Relaxed structures from a DFT study of one Bi atom on free-standing monolayer 1H-WSe2 with two neighbouring Se vacancies in the upper face

They can include metastable forms and reference structures, such as a clean host or a free molecule. Learned potentials proposed many of the starting structures, and made any amorphous part.

A slab (BiSe52W27, net moment 1 μB), relaxed in r2SCAN+rVV10:
80
Lattice="14.8463 8.5715 0 -14.8463 8.5715 0 0 0 17" pbc="T T F"
Se 0.856 15.687 6.493
Se -0.823 1.364 6.736
Se -2.465 4.274 6.745
Se 0.838 4.272 6.733
Se -10.72 7.156 6.697
Se -12.351 9.97 6.703
Se -2.455 9.993 6.749
Se 0.843 9.982 6.741
Se -4.113 12.847 6.737
Se -0.784 12.843 6.692
Se 2.471 12.84 6.687
Se 5.796 12.844 6.734
Se -2.438 15.722 6.714
Se -5.757 4.277 6.765
Se 4.141 4.273 6.761
Se -7.414 7.141 6.753
Se -4.112 7.137 6.767
Se -0.811 7.132 6.762
Se 2.495 7.131 6.76
Se 5.797 7.134 6.773
Se 9.104 7.144 6.768
Se -9.056 9.997 6.75
Se -5.76 9.992 6.763
Se 4.142 9.987 6.753
Se 7.448 9.989 6.765
Se 10.759 10.001 6.771
Se -7.408 12.853 6.766
W 0.812 2.331 8.347
W -12.489 8.007 8.285
W 0.846 13.927 8.282
W -0.641 16.542 8.313
W -2.412 2.391 8.423
W -7.421 5.237 8.416
W -4.102 5.226 8.428
W -0.819 5.209 8.417
W 2.482 5.218 8.417
W 5.787 5.226 8.434
W -9.085 8.091 8.404
W -5.769 8.088 8.428
W -2.457 8.097 8.425
W 0.845 8.089 8.42
W 4.139 8.09 8.43
W 7.451 8.088 8.436
W 10.775 8.088 8.42
W -10.718 10.922 8.407
W -7.413 10.944 8.427
W 9.094 10.946 8.429
W -4.099 10.952 8.416
W -0.792 10.959 8.397
W 2.478 10.96 8.397
W 5.785 10.95 8.417
W -5.744 13.804 8.422
W -2.428 13.809 8.363
W 4.107 13.815 8.356
Se -10.838 7.134 10.009
Se -12.431 9.868 10.008
Se -0.738 12.944 10.009
Se 2.427 12.947 10.007
Se -2.338 15.691 10.028
Se 0.824 4.223 10.057
Se -5.769 4.284 10.087
Se -2.444 4.272 10.103
Se 4.122 4.25 10.084
Se -7.442 7.138 10.083
Se -4.109 7.139 10.09
Se -0.806 7.127 10.081
Se 2.486 7.126 10.087
Se 5.79 7.136 10.097
Se 9.122 7.136 10.09
Se -9.078 9.98 10.083
Se -5.753 9.999 10.087
Se -2.438 10.018 10.079
Se 0.843 10.01 10.075
Se 4.124 10.017 10.08
Se 7.438 10.001 10.093
Se 10.776 9.996 10.083
Se -7.399 12.85 10.092
Se -4.064 12.868 10.065
Se 5.745 12.874 10.058
Bi -0.714 1.211 10.507

A slab (BiSe52W27, net moment 1 μB), relaxed in r2SCAN+rVV10:
80
Lattice="14.8463 8.5715 0 -14.8463 8.5715 0 0 0 17" pbc="T T F"
Bi -12.148 10.119 5.498
Se -0.875 1.424 7.817
Se 0.794 15.676 7.817
Se 12.392 7.156 7.998
Se 2.444 1.413 8.114
Se -5.785 4.291 8.132
Se -2.502 4.289 8.067
Se 0.824 4.255 8.066
Se 9.09 7.148 8.15
Se -10.751 7.161 8.066
Se -4.141 7.16 8.148
Se -0.834 7.16 8.119
Se 0.823 9.991 8.132
Se 4.128 9.98 8.148
Se 10.727 10.023 8.075
Se 2.462 12.834 8.067
Se 5.783 12.843 8.119
Se -4.112 12.872 8.15
Se -0.805 12.853 8.075
Se 4.131 4.271 8.163
Se 7.426 4.289 8.19
Se 2.478 7.121 8.152
Se 5.783 7.13 8.18
Se -7.442 7.159 8.152
Se -9.084 10.016 8.163
Se -5.782 10.018 8.18
Se -2.48 10.015 8.151
Se 7.431 9.99 8.151
W 14.135 8.163 9.494
W -2.353 2.336 9.646
W 0.598 2.299 9.638
W -12.558 7.943 9.638
W 0.845 13.939 9.646
W -0.829 5.209 9.733
W 10.816 8.133 9.74
W 4.096 13.823 9.734
W -2.397 13.875 9.74
W 4.084 2.36 9.81
W -7.437 5.239 9.799
W -4.124 5.228 9.785
W 2.448 5.187 9.795
W 5.76 5.227 9.848
W 9.104 5.258 9.828
W -9.132 8.101 9.795
W -5.787 8.1 9.827
W -2.475 8.099 9.807
W 0.817 8.085 9.799
W 4.12 8.084 9.827
W 7.45 8.098 9.827
W -7.441 10.949 9.848
W -4.11 10.977 9.827
W -0.807 10.977 9.79
W 2.464 10.96 9.785
W 5.775 10.953 9.807
W 9.102 10.959 9.79
Se 2.172 1.256 11.318
Se 12.657 7.31 11.322
Se 0.737 4.138 11.389
Se -2.42 4.189 11.384
Se -10.896 7.143 11.389
Se -0.828 7.096 11.443
Se 10.878 10.017 11.39
Se 5.73 12.881 11.443
Se -0.734 12.986 11.39
Se 2.417 12.955 11.384
Se 4.07 4.242 11.491
Se -5.767 4.285 11.459
Se 7.439 4.297 11.502
Se -7.474 7.144 11.467
Se -4.117 7.125 11.471
Se 2.448 7.102 11.467
Se 5.784 7.147 11.497
Se 9.175 7.188 11.456
Se -9.139 9.978 11.491
Se -5.767 10.009 11.497
Se -2.448 10.022 11.472
Se 0.826 10.008 11.459
Se 4.11 10.017 11.471
Se 7.454 10.015 11.472
Se -4.035 12.926 11.456

A slab (BiSe52W27, net moment 1 μB), relaxed in r2SCAN+rVV10:
80
Lattice="14.8463 8.5715 0 -14.8463 8.5715 0 0 0 17" pbc="T T F"
Bi 1.011 0.586 5.117
Se -0.864 1.418 8.217
Se 0.794 15.689 8.217
Se 2.45 1.417 8.422
Se 0.829 4.263 8.444
Se -10.742 7.161 8.444
Se 12.393 7.157 8.382
Se -5.785 4.288 8.516
Se -2.5 4.274 8.453
Se 4.122 4.258 8.549
Se 2.477 7.125 8.532
Se 9.086 7.147 8.532
Se -7.439 7.157 8.532
Se -4.139 7.153 8.532
Se -0.834 7.154 8.504
Se -9.1 10.015 8.549
Se -2.482 10.012 8.533
Se 0.819 9.992 8.516
Se 4.123 9.985 8.532
Se 7.428 9.991 8.533
Se 10.73 10.02 8.462
Se 2.45 12.844 8.453
Se 5.777 12.847 8.504
Se -4.115 12.87 8.532
Se -0.805 12.857 8.462
Se 7.42 4.286 8.565
Se 5.777 7.127 8.561
Se -5.787 10.014 8.561
W 14.124 8.157 9.892
W -2.357 2.321 10.039
W 0.675 2.265 9.999
W -12.549 8.026 9.999
W 0.83 13.945 10.039
W -0.831 5.198 10.116
W 10.815 8.126 10.126
W 4.084 13.828 10.116
W -2.403 13.877 10.126
W 4.042 2.336 10.192
W -7.438 5.241 10.182
W -4.122 5.22 10.169
W 2.449 5.195 10.176
W 5.76 5.221 10.226
W 9.096 5.254 10.207
W -9.125 8.098 10.176
W -5.788 8.096 10.209
W -2.475 8.095 10.189
W 0.818 8.084 10.182
W 4.115 8.086 10.209
W 7.445 8.097 10.208
W -7.447 10.953 10.226
W -4.114 10.973 10.208
W -0.812 10.977 10.174
W 2.458 10.966 10.169
W 5.771 10.955 10.189
W 9.099 10.955 10.174
Se 2.176 1.258 11.739
Se 12.645 7.303 11.718
Se 0.748 4.124 11.751
Se -2.42 4.182 11.769
Se -5.77 4.282 11.842
Se -0.827 7.088 11.823
Se -10.903 7.16 11.751
Se 9.167 7.183 11.837
Se 0.822 10.008 11.842
Se 10.869 10.009 11.777
Se -4.043 12.922 11.837
Se 5.723 12.886 11.823
Se -0.746 12.983 11.777
Se 2.41 12.96 11.769
Se 4.066 4.236 11.865
Se 7.435 4.295 11.883
Se -7.472 7.143 11.852
Se -4.117 7.12 11.853
Se 2.448 7.104 11.852
Se 5.778 7.143 11.876
Se -9.147 9.978 11.865
Se -5.773 10.007 11.876
Se -2.452 10.018 11.855
Se 4.106 10.02 11.853
Se 7.448 10.013 11.855

A slab (BiSe52W27, net moment 1 μB), relaxed in r2SCAN+rVV10:
80
Lattice="14.8463 8.5715 0 -14.8463 8.5715 0 0 0 17" pbc="T T F"
Bi -2.842 15.472 5.521
Se -0.874 1.442 7.8
Se 0.804 15.68 7.811
Se -2.481 4.315 8.045
Se 0.865 4.275 8.049
Se -10.712 7.182 8.05
Se 2.496 12.843 8.046
Se 2.451 1.414 8.058
Se -5.771 4.311 8.127
Se 4.153 4.309 8.082
Se 2.5 7.136 8.145
Se -7.421 7.17 8.147
Se -4.117 7.162 8.143
Se -0.805 7.153 8.122
Se 9.087 7.16 8.131
Se -9.039 10.015 8.083
Se -2.463 10 8.144
Se 0.847 9.993 8.125
Se 4.143 10.001 8.142
Se 7.429 10.013 8.145
Se 10.71 10.037 8.055
Se -0.802 12.831 8.056
Se -4.107 12.862 8.131
Se 5.791 12.873 8.124
Se -2.428 15.737 8.144
Se 7.445 4.3 8.16
Se 5.793 7.155 8.156
Se -5.756 10.012 8.156
W 14.294 8.27 9.535
W 0.637 2.247 9.598
W -2.381 2.374 9.617
W -12.58 8.005 9.605
W 0.864 13.898 9.618
W 4.144 2.395 9.696
W -0.788 5.191 9.73
W 10.753 8.166 9.749
W 4.102 13.866 9.733
W -4.099 5.235 9.781
W 2.492 5.186 9.773
W 5.772 5.24 9.807
W -7.42 5.257 9.797
W 9.12 5.267 9.806
W -9.112 8.139 9.775
W -5.764 8.108 9.817
W -2.452 8.091 9.804
W 0.842 8.091 9.795
W 4.139 8.101 9.815
W 7.453 8.108 9.814
W -7.423 10.953 9.807
W -4.101 10.973 9.814
W -0.79 10.968 9.78
W 2.483 10.979 9.78
W 5.78 10.977 9.805
W 9.104 10.977 9.782
W -2.403 13.798 9.75
Se 0.815 4.084 11.35
Se 12.648 7.301 11.26
Se -2.39 4.195 11.379
Se 4.095 4.214 11.445
Se -0.796 7.081 11.437
Se -10.903 7.235 11.355
Se -9.151 10.015 11.445
Se 10.866 10.046 11.381
Se 5.734 12.914 11.439
Se -0.715 12.958 11.381
Se 2.436 12.977 11.381
Se 0.989 0.572 11.464
Se -5.754 4.301 11.454
Se 7.447 4.301 11.461
Se -4.099 7.13 11.467
Se 2.477 7.098 11.452
Se 5.792 7.145 11.478
Se -7.463 7.17 11.454
Se 9.156 7.188 11.458
Se -5.764 10.017 11.479
Se -2.435 10.016 11.463
Se 0.847 10.012 11.451
Se 4.123 10.03 11.466
Se 7.455 10.028 11.464
Se -4.048 12.907 11.46

A slab (BiSe52W27, net moment 1 μB), relaxed in r2SCAN+rVV10:
80
Lattice="14.8463 8.5715 0 -14.8463 8.5715 0 0 0 17" pbc="T T F"
Bi 0.761 15.62 5.389
Se -0.852 1.428 7.934
Se 0.78 15.703 8.04
Se 12.394 7.16 8.109
Se -12.381 9.989 8.145
Se -5.78 4.285 8.245
Se -2.493 4.269 8.183
Se 0.839 4.264 8.173
Se -10.732 7.167 8.174
Se -0.828 7.15 8.233
Se 0.823 9.992 8.249
Se 10.734 10.017 8.192
Se -0.808 12.846 8.19
Se 2.459 12.841 8.178
Se 5.779 12.85 8.235
Se 4.129 4.261 8.272
Se -4.133 7.149 8.262
Se 2.481 7.128 8.258
Se 5.78 7.127 8.288
Se 9.085 7.144 8.259
Se -7.43 7.155 8.261
Se -9.09 10.013 8.276
Se -5.781 10.011 8.288
Se -2.479 10.006 8.262
Se 4.129 9.984 8.259
Se 7.432 9.991 8.26
Se -7.421 12.855 8.29
Se -4.11 12.87 8.263
W 14.052 8.188 9.646
W 0.694 2.265 9.723
W -12.501 8.049 9.744
W -2.346 2.307 9.766
W -0.824 5.195 9.844
W 4.085 13.835 9.847
W 0.828 13.906 9.772
W 4.05 2.341 9.913
W -7.431 5.24 9.911
W -4.117 5.215 9.898
W 2.458 5.198 9.902
W 9.096 5.252 9.934
W -9.115 8.094 9.907
W -5.781 8.094 9.938
W -2.469 8.091 9.919
W 0.822 8.082 9.911
W 4.118 8.086 9.937
W 7.446 8.097 9.935
W 10.811 8.115 9.857
W -4.109 10.969 9.937
W -0.815 10.975 9.906
W 2.469 10.968 9.898
W 5.775 10.953 9.917
W 9.102 10.952 9.903
W -2.401 13.881 9.859
W 5.766 5.22 9.952
W -7.439 10.952 9.953
Se 2.196 1.276 11.477
Se 0.758 4.123 11.476
Se -2.413 4.171 11.495
Se -10.882 7.161 11.494
Se 12.613 7.293 11.475
Se 10.872 10.003 11.505
Se 5.727 12.885 11.55
Se -0.75 12.975 11.516
Se 2.417 12.955 11.504
Se 4.074 4.237 11.59
Se -5.764 4.279 11.572
Se 7.438 4.293 11.611
Se -7.463 7.14 11.583
Se -4.111 7.115 11.582
Se -0.821 7.084 11.553
Se 2.452 7.103 11.582
Se 5.781 7.142 11.603
Se 9.161 7.179 11.567
Se -9.141 9.981 11.589
Se -5.768 10.005 11.605
Se -2.451 10.013 11.586
Se 0.827 10.009 11.569
Se 4.112 10.018 11.582
Se 7.452 10.012 11.584
Se -4.044 12.919 11.564

A slab (BiSe52W27, net moment 1 μB), relaxed in r2SCAN+rVV10:
80
Lattice="14.8463 8.5715 0 -14.8463 8.5715 0 0 0 17" pbc="T T F"
Bi -0.945 1.417 5.389
Se 0.81 15.695 7.935
Se -0.857 1.399 8.039
Se 2.461 1.429 8.146
Se 12.398 7.157 8.109
Se -5.782 4.291 8.25
Se -2.496 4.284 8.178
Se 0.841 4.268 8.174
Se -10.734 7.169 8.174
Se -0.828 7.154 8.236
Se 0.821 9.998 8.245
Se 10.72 10.023 8.19
Se -0.804 12.862 8.193
Se 2.451 12.853 8.184
Se 5.778 12.854 8.233
Se 4.127 4.267 8.276
Se 7.423 4.292 8.29
Se 2.482 7.134 8.262
Se 5.78 7.134 8.289
Se -7.433 7.16 8.259
Se -4.136 7.159 8.259
Se 9.09 7.151 8.263
Se -9.091 10.02 8.272
Se -5.784 10.017 8.288
Se -2.478 10.015 8.26
Se 4.125 9.993 8.263
Se 7.426 9.996 8.262
Se -4.117 12.87 8.259
W -0.73 16.652 9.646
W 0.721 2.294 9.744
W -12.537 8.043 9.724
W -2.39 2.338 9.772
W -0.822 5.195 9.847
W 4.087 13.835 9.845
W 0.825 13.962 9.767
W 4.052 2.34 9.913
W -7.436 5.246 9.912
W -4.114 5.229 9.898
W 2.452 5.205 9.907
W 9.097 5.255 9.935
W -9.116 8.104 9.903
W -5.785 8.098 9.937
W -2.473 8.1 9.917
W 0.823 8.091 9.912
W 4.119 8.093 9.939
W 7.445 8.103 9.937
W 10.821 8.127 9.859
W -4.111 10.975 9.936
W -0.81 10.981 9.904
W 2.459 10.974 9.898
W 5.773 10.963 9.92
W 9.098 10.953 9.907
W -2.413 13.881 9.857
W 5.765 5.228 9.953
W -7.443 10.958 9.952
Se 0.761 4.141 11.494
Se -2.419 4.19 11.503
Se -0.823 7.092 11.55
Se -10.896 7.169 11.477
Se -12.643 9.839 11.478
Se 10.862 10.008 11.516
Se -0.747 12.989 11.505
Se 2.406 12.971 11.495
Se -2.224 15.852 11.475
Se 4.073 4.24 11.59
Se -5.765 4.287 11.569
Se 7.437 4.298 11.611
Se -7.468 7.147 11.582
Se -4.114 7.126 11.582
Se 2.452 7.113 11.583
Se 5.781 7.149 11.606
Se 9.167 7.185 11.564
Se -9.14 9.984 11.591
Se -5.771 10.01 11.603
Se -2.45 10.022 11.584
Se 0.824 10.015 11.572
Se 4.107 10.028 11.582
Se 7.446 10.018 11.587
Se -4.048 12.919 11.567
Se 5.724 12.893 11.554

A slab (BiSe52W27, net moment 1 μB), relaxed in r2SCAN+rVV10:
80
Lattice="14.8463 8.5715 0 -14.8463 8.5715 0 0 0 17" pbc="T T F"
Bi 13.733 7.938 5.092
Se -0.874 1.409 8.24
Se 0.781 15.686 8.24
Se 2.431 1.406 8.447
Se 12.375 7.147 8.411
Se -5.799 4.28 8.541
Se -2.512 4.266 8.477
Se 0.816 4.253 8.474
Se -0.847 7.145 8.529
Se -10.757 7.155 8.474
Se 0.804 9.985 8.541
Se 10.716 10.011 8.485
Se -0.821 12.85 8.485
Se 2.436 12.838 8.477
Se 5.762 12.84 8.529
Se 4.107 4.25 8.574
Se 7.406 4.279 8.59
Se -7.453 7.15 8.558
Se -4.153 7.145 8.557
Se 2.463 7.118 8.558
Se 5.762 7.12 8.586
Se 9.072 7.139 8.558
Se -9.114 10.007 8.574
Se -5.802 10.006 8.586
Se -2.497 10.004 8.558
Se 4.109 9.978 8.557
Se 7.413 9.983 8.558
Se -4.13 12.862 8.558
W 14.107 8.147 9.916
W 0.659 2.257 10.031
W -12.564 8.017 10.031
W -2.369 2.311 10.06
W -0.844 5.19 10.142
W 4.071 13.821 10.142
W 0.815 13.94 10.06
W 4.027 2.327 10.214
W -7.452 5.233 10.207
W -4.135 5.212 10.193
W 2.435 5.188 10.203
W 9.082 5.246 10.233
W -9.138 8.091 10.203
W -5.802 8.087 10.234
W -2.489 8.087 10.214
W 0.803 8.077 10.207
W 4.101 8.079 10.234
W 7.43 8.089 10.234
W 10.799 8.119 10.153
W 5.757 10.948 10.214
W 9.085 10.947 10.199
W -4.128 10.965 10.234
W -0.826 10.97 10.199
W 2.444 10.96 10.193
W -2.418 13.869 10.153
W 5.745 5.213 10.251
W -7.461 10.945 10.251
Se 12.629 7.294 11.746
Se 2.163 1.252 11.766
Se 0.734 4.118 11.78
Se -2.433 4.171 11.792
Se -0.841 7.081 11.849
Se -10.915 7.152 11.78
Se 10.857 10.002 11.801
Se 5.709 12.878 11.849
Se -0.758 12.977 11.801
Se 2.393 12.954 11.792
Se 4.053 4.227 11.889
Se -5.783 4.274 11.866
Se 7.42 4.287 11.908
Se -7.486 7.134 11.878
Se -4.131 7.112 11.877
Se 2.433 7.097 11.878
Se 5.763 7.136 11.901
Se 9.152 7.176 11.863
Se -9.162 9.972 11.889
Se -5.787 9.999 11.901
Se -2.466 10.011 11.88
Se 0.808 10.002 11.866
Se 4.091 10.014 11.877
Se 7.434 10.006 11.88
Se -4.058 12.913 11.863
